Relaxed crystal structures

Y6SbO12 (R-3), relaxed in r2SCAN:
{"group": "R-3", "cell": {"a": 9.8, "c": 9.296}, "sites": [["Y", "18f", 0.0485, 0.259, 0.6501], ["Sb", "3a", 0, 0, 0], ["O", "18f", 0.0359, 0.2234, 0.4009], ["O", "18f", 0.0418, 0.1926, 0.8895]]}

Pb6IrO12 (R-3), relaxed in r2SCAN:
{"group": "R-3", "cell": {"a": 9.888, "c": 9.471}, "sites": [["Pb", "18f", 0.051, 0.2609, 0.6548], ["Ir", "3a", 0, 0, 0], ["O", "18f", 0.0367, 0.2203, 0.3946], ["O", "18f", 0.0424, 0.1904, 0.8954]]}

Bi6PuO12 (R-3), relaxed in r2SCAN:
{"group": "R-3", "cell": {"a": 10.548, "c": 9.537}, "sites": [["Bi", "18f", 0.0451, 0.2355, 0.6565], ["Pu", "3a", 0, 0, 0], ["O", "18f", 0.0396, 0.1769, 0.8789], ["O", "18f", 0.038, 0.197, 0.3856]]}

Pu6HfO12 (R-3), relaxed in r2SCAN:
{"group": "R-3", "cell": {"a": 10.041, "c": 9.576}, "sites": [["Pu", "18f", 0.0495, 0.2566, 0.6551], ["Hf", "3a", 0, 0, 0], ["O", "18f", 0.0368, 0.2267, 0.4032], ["O", "18f", 0.0403, 0.1992, 0.8918]]}

NpPu6O12 (R-3), relaxed in r2SCAN:
{"group": "R-3", "cell": {"a": 10.215, "c": 9.555}, "sites": [["Np", "3a", 0, 0, 0], ["Pu", "18f", 0.0464, 0.2539, 0.6531], ["O", "18f", 0.0359, 0.2248, 0.4016], ["O", "18f", 0.0392, 0.2121, 0.8928]]}

Pu6TaO12 (R-3), relaxed in r2SCAN:
{"group": "R-3", "cell": {"a": 10.02, "c": 9.623}, "sites": [["Pu", "18f", 0.0488, 0.2561, 0.6533], ["Ta", "3a", 0, 0, 0], ["O", "18f", 0.0367, 0.227, 0.4038], ["O", "18f", 0.0416, 0.1884, 0.8911]]}

La6WO12 (R-3), relaxed in PBEsol:
{"group": "R-3", "cell": {"a": 10.218, "c": 9.864}, "sites": [["La", "18f", 0.0479, 0.2566, 0.6484], ["W", "3a", 0, 0, 0], ["O", "18f", 0.0379, 0.2279, 0.4048], ["O", "18f", 0.04, 0.1767, 0.8934]]}
